Relaxed structures from a DFT study of gaseous ZrMeF; name: fluoro(methyl)zirconium

They can include metastable forms and fragments. An ion may have rearranged or come apart. Learned potentials proposed many of the starting structures.

The neutral form of ZrMeF (1 C, 1 F, 3 H and 1 Zr atoms, triplet), relaxed in ωB97X-D3(BJ):
6
pbc="F F F"
Zr -1.377 -0.279 0.596
C 0.56 -0.174 -0.47
H 0.377 -0.098 -1.553
H 1.216 0.655 -0.188
H 1.119 -1.109 -0.305
F -1.895 1.005 1.92

The cation of ZrMeF (1 C, 1 F, 3 H and 1 Zr atoms, charge +1, doublet), relaxed in ωB97X-D3(BJ):
6
pbc="F F F"
Zr -1.543 0.032 0.185
C 0.477 -0.108 -0.473
H 0.586 -0.372 -1.531
H 0.977 0.853 -0.294
H 0.986 -0.869 0.135
F -1.483 0.463 1.978

The anion of ZrMeF (1 C, 1 F, 3 H and 1 Zr atoms, charge -1, doublet), relaxed in ωB97X-D3(BJ):
6
pbc="F F F"
Zr -1.223 -0.164 0.836
C 0.569 -0.203 -0.524
H 0.177 -0.442 -1.53
H 1.24 0.658 -0.613
H 1.166 -1.074 -0.196
F -1.928 1.224 2.027
